Relaxed structures: amorphous P0.7In0.3O2.2 on GaN

The learned potential PET-MAD made the insulator by melting and quenching. DFT then relaxed each cell, the stacks only partly.

A periodic stack with two interfaces, and hydrogen caps where the channel is cut (Ga120H18In11N120O88P25), relaxed in r2SCAN:
382
Lattice="9.5674 5.5237 0 -9.5674 5.5237 0 0 0 47.4903" pbc="T T T"
Ga -1.602 2.739 0.028
Ga 1.598 2.717 0.003
Ga -6.356 5.542 0.016
Ga -1.619 8.315 -0.004
Ga -0.009 10.966 0.04
Ga 3.208 5.507 0.089
Ga -0.003 5.605 0.054
Ga 1.625 8.275 0.152
N -4.757 4.569 0.533
N -0.004 1.788 0.601
N 3.221 1.859 0.648
N 1.573 4.584 0.585
N -3.175 7.303 0.564
N 4.804 4.548 0.67
N -7.93 4.613 0.667
N -1.532 4.584 0.67
N 7.918 4.625 0.655
N 3.203 7.339 0.742
N -0.028 7.438 0.723
N 6.377 7.357 0.656
Ga -4.776 4.593 2.548
Ga -0.005 1.834 2.579
Ga 3.199 1.85 2.592
Ga -7.966 4.608 2.612
Ga -1.587 4.6 2.602
Ga 1.591 4.601 2.578
Ga 4.795 4.593 2.595
Ga 7.957 4.609 2.592
Ga -3.188 7.355 2.556
Ga -0.009 7.379 2.634
Ga 3.198 7.363 2.639
Ga 6.375 7.359 2.586
N 0 0 3.237
N -4.784 2.762 3.237
N -1.595 2.762 3.237
N 1.595 2.762 3.237
N 4.784 2.762 3.237
N -6.378 5.524 3.237
N -3.189 5.524 3.237
N 0 5.524 3.237
N 3.189 5.524 3.237
N 6.378 5.524 3.237
N -1.595 8.286 3.237
N 1.595 8.286 3.237
Ga 0 0 5.194
Ga -4.784 2.762 5.194
Ga -1.595 2.762 5.194
Ga 1.595 2.762 5.194
Ga 4.784 2.762 5.194
Ga -6.378 5.524 5.194
Ga -3.189 5.524 5.194
Ga 0 5.524 5.194
Ga 3.189 5.524 5.194
Ga 6.378 5.524 5.194
Ga -1.595 8.286 5.194
Ga 1.595 8.286 5.194
N -3.189 1.841 5.835
N 0 1.841 5.835
N 3.189 1.841 5.835
N -7.973 4.603 5.835
N -4.784 4.603 5.835
N -1.595 4.603 5.835
N 1.595 4.603 5.835
N 4.784 4.603 5.835
N 7.973 4.603 5.835
N -3.189 7.365 5.835
N 0 7.365 5.835
N 3.189 7.365 5.835
Ga -3.189 1.841 7.792
Ga 0 1.841 7.792
Ga 3.189 1.841 7.792
Ga -7.973 4.603 7.792
Ga -4.784 4.603 7.792
Ga -1.595 4.603 7.792
Ga 1.595 4.603 7.792
Ga 4.784 4.603 7.792
Ga 7.973 4.603 7.792
Ga -3.189 7.365 7.792
Ga 0 7.365 7.792
Ga 3.189 7.365 7.792
N 0 0 8.432
N -4.784 2.762 8.432
N -1.595 2.762 8.432
N 1.595 2.762 8.432
N 4.784 2.762 8.432
N -6.378 5.524 8.432
N -3.189 5.524 8.432
N 0 5.524 8.432
N 3.189 5.524 8.432
N 6.378 5.524 8.432
N -1.595 8.286 8.432
N 1.595 8.286 8.432
Ga 0 0 10.389
Ga -4.784 2.762 10.389
Ga -1.595 2.762 10.389
Ga 1.595 2.762 10.389
Ga 4.784 2.762 10.389
Ga -6.378 5.524 10.389
Ga -3.189 5.524 10.389
Ga 0 5.524 10.389
Ga 3.189 5.524 10.389
Ga 6.378 5.524 10.389
Ga -1.595 8.286 10.389
Ga 1.595 8.286 10.389
N -3.189 1.841 11.029
N 0 1.841 11.029
N 3.189 1.841 11.029
N -7.973 4.603 11.029
N -4.784 4.603 11.029
N -1.595 4.603 11.029
N 1.595 4.603 11.029
N 4.784 4.603 11.029
N 7.973 4.603 11.029
N -3.189 7.365 11.029
N 0 7.365 11.029
N 3.189 7.365 11.029
H -3.189 1.841 12.049
H 0 1.841 12.049
H 3.189 1.841 12.049
H -7.973 4.603 12.049
H -1.595 4.603 12.049
H 4.784 4.603 12.049
H -3.189 7.365 12.049
H 0 7.365 12.049
H 3.189 7.365 12.049
H -3.189 1.841 16.009
H 0 1.841 16.009
H 3.189 1.841 16.009
H -7.973 4.603 16.009
H -1.595 4.603 16.009
H 4.784 4.603 16.009
H -3.189 7.365 16.009
H 0 7.365 16.009
H 3.189 7.365 16.009
N -3.189 1.841 17.029
N 0 1.841 17.029
N 3.189 1.841 17.029
N -7.973 4.603 17.029
N -4.784 4.603 17.029
N -1.595 4.603 17.029
N 1.595 4.603 17.029
N 4.784 4.603 17.029
N 7.973 4.603 17.029
N -3.189 7.365 17.029
N 0 7.365 17.029
N 3.189 7.365 17.029
Ga 0 0 17.669
Ga -4.784 2.762 17.669
Ga -1.595 2.762 17.669
Ga 1.595 2.762 17.669
Ga 4.784 2.762 17.669
Ga -6.378 5.524 17.669
Ga -3.189 5.524 17.669
Ga 0 5.524 17.669
Ga 3.189 5.524 17.669
Ga 6.378 5.524 17.669
Ga -1.595 8.286 17.669
Ga 1.595 8.286 17.669
N 0 0 19.626
N -4.784 2.762 19.626
N -1.595 2.762 19.626
N 1.595 2.762 19.626
N 4.784 2.762 19.626
N -6.378 5.524 19.626
N -3.189 5.524 19.626
N 0 5.524 19.626
N 3.189 5.524 19.626
N 6.378 5.524 19.626
N -1.595 8.286 19.626
N 1.595 8.286 19.626
Ga -3.189 1.841 20.266
Ga 0 1.841 20.266
Ga 3.189 1.841 20.266
Ga -7.973 4.603 20.266
Ga -4.784 4.603 20.266
Ga -1.595 4.603 20.266
Ga 1.595 4.603 20.266
Ga 4.784 4.603 20.266
Ga 7.973 4.603 20.266
Ga -3.189 7.365 20.266
Ga 0 7.365 20.266
Ga 3.189 7.365 20.266
N -3.189 1.841 22.223
N 0 1.841 22.223
N 3.189 1.841 22.223
N -7.973 4.603 22.223
N -4.784 4.603 22.223
N -1.595 4.603 22.223
N 1.595 4.603 22.223
N 4.784 4.603 22.223
N 7.973 4.603 22.223
N -3.189 7.365 22.223
N 0 7.365 22.223
N 3.189 7.365 22.223
Ga 0 0 22.863
Ga -4.784 2.762 22.863
Ga -1.595 2.762 22.863
Ga 1.595 2.762 22.863
Ga 4.784 2.762 22.863
Ga -6.378 5.524 22.863
Ga -3.189 5.524 22.863
Ga 0 5.524 22.863
Ga 3.189 5.524 22.863
Ga 6.378 5.524 22.863
Ga -1.595 8.286 22.863
Ga 1.595 8.286 22.863
N 0 0 24.82
N -4.784 2.762 24.82
N -1.595 2.762 24.82
N 1.595 2.762 24.82
N 4.784 2.762 24.82
N -6.378 5.524 24.82
N -3.189 5.524 24.82
N 0 5.524 24.82
N 3.189 5.524 24.82
N 6.378 5.524 24.82
N -1.595 8.286 24.82
N 1.595 8.286 24.82
Ga -1.594 4.625 25.443
Ga 1.598 4.607 25.445
Ga 3.174 1.849 25.457
Ga -0.004 1.856 25.467
Ga -4.781 4.603 25.474
Ga 4.78 4.598 25.456
Ga 7.975 4.606 25.458
Ga -3.189 7.348 25.505
Ga 6.367 7.344 25.455
Ga 0.004 7.369 25.468
Ga 3.201 7.379 25.456
Ga 1.58 10.133 25.494
N -0.044 1.923 27.427
N 3.1 1.872 27.394
N -4.829 4.623 27.405
N 4.754 4.564 27.41
N -1.546 4.696 27.352
N 1.626 4.654 27.378
N 6.362 7.236 27.391
N 0.027 7.404 27.437
N 3.238 7.429 27.372
N -1.579 10.12 27.4
N -3.194 7.328 27.477
N 1.511 10.172 27.515
Ga -1.692 2.831 27.961
Ga 6.366 5.414 28.042
Ga -6.42 5.548 27.998
Ga 0.037 5.563 27.994
Ga 3.208 5.58 27.964
Ga -4.826 8.251 28.017
Ga -1.592 8.278 28.025
Ga 1.634 8.299 28.048
Ga -0.097 0.105 28.097
Ga -4.67 2.804 28.112
Ga 1.548 2.847 28.07
Ga -3.212 5.411 28.211
O -2.945 3.595 29.137
O -0.651 0.77 29.82
O 6.303 4.725 29.813
O -6.309 5.699 29.844
O 3.264 5.885 29.801
O -5.114 7.937 29.822
O 1.249 3.215 29.893
O 0.191 5.527 29.86
O 1.949 8.063 29.884
O -1.486 8.466 29.88
O 4.473 8.112 30
O -3.794 5.806 30.082
P -5.14 6.521 30.429
P 3.195 7.307 30.394
P 0.375 4.223 30.669
P -2.412 9.356 30.723
O -0.968 3.626 31.023
In -3.115 3.475 31.127
P -1.216 0.792 31.254
O 6.996 6.986 31.353
O 8.101 4.774 31.599
O -3.182 8.575 31.728
O -5.351 6.583 31.932
O 3.199 7.205 31.908
O 1.07 4.542 32.029
O -0.223 1.243 32.303
In 1.723 6.274 32.941
O -3.533 4.138 32.989
In -4.157 7.58 33.242
O 0.881 8.06 33.542
In 0.013 2.666 33.792
O -2.622 6.363 33.843
O 1.901 1.674 33.895
O -1.174 4.35 33.894
P -2.625 4.828 34.033
O -7.383 4.672 34.089
O 2.56 4.972 34.277
O 5.215 3.721 34.418
P -7.006 6.096 34.656
P 1.692 8.735 34.658
O -5.499 6.261 34.776
O 2.972 7.911 34.834
O -3.19 4.544 35.44
O -0.88 1.851 35.536
O 0.912 3.792 35.738
P 2.258 4.529 35.702
P 4.911 3.696 35.917
O 6.217 7.13 35.933
O 0.843 9.031 35.858
O 3.315 3.361 36.019
O -7.638 6.073 36.109
O 7.86 5.111 36.301
In 4.144 6.942 36.339
P 7.589 6.617 36.397
O 5.031 5.012 36.621
In -4.005 6.045 36.59
O -3.879 8.11 36.593
O 2.393 5.67 36.681
O -1.246 6.976 37.135
In -0.747 9.008 37.3
In -0.136 2.984 37.43
O 3.315 8.579 37.439
P -7.202 6.301 37.624
O -1.645 1.64 37.817
O -5.722 6.315 37.754
O 1.563 1.936 38.133
O -0.392 4.836 38.246
O -2.861 5.394 38.19
O -7.753 5 38.304
P -1.439 5.94 38.255
O 0.957 8.307 38.526
P 2.296 8.98 38.489
O -2.001 9.486 38.928
O -1.33 6.722 39.61
O 3.115 8.959 39.791
P -1.801 9.797 40.388
O 8.502 5.551 40.677
O -4.657 7.78 40.967
O -0.888 8.681 41.037
O 6.388 4.336 41.137
P -0.829 7.074 41.08
O 3.92 4.619 41.342
O 0.581 6.696 41.264
P -6.539 3.821 41.398
O -1.477 4.205 41.536
O -7.787 4.674 41.502
P 5.005 3.59 41.565
O -5.244 4.591 41.605
O -1.942 6.735 42.028
O 2.981 7.996 42.051
O 1.029 4.212 42.236
In -3.341 5.149 42.254
In 2.549 5.912 42.298
In 0.154 0.252 42.353
P -0.371 3.713 42.479
O -0.427 2.201 42.607
O 5.233 3.475 43.188
O 4.409 6.21 43.632
O -1.224 10.252 43.632
O -3.223 3.661 43.744
O -4.032 6.531 43.754
O 3.29 2.121 43.88
O -8.1 6.007 43.905
O -0.826 4.299 43.978
O 1.495 6.259 43.982
P -4.712 7.792 44.128
O 0.038 8.253 44.199
P -2.157 3.936 44.774
P -7.249 6.795 44.82
P -0.805 9.463 44.835
P 0.848 7.121 44.978
P 4.623 6.295 45.107
O 5.964 5.656 45.621
O -4.574 8.232 45.573
O 1.575 2.304 45.677
O -1.789 2.745 45.677
O -2.583 5.125 45.659
O -6.379 5.864 45.68
O 4.629 7.758 45.67
O -1.878 8.747 45.665
O 3.459 5.495 45.788
O -0.124 6.279 45.814
O 0.072 10.276 45.799
O 1.795 7.932 45.855
Ga -3.11 5.448 47.417
Ga 6.333 5.53 47.437
Ga 4.765 8.207 47.449
Ga -4.754 8.272 47.441
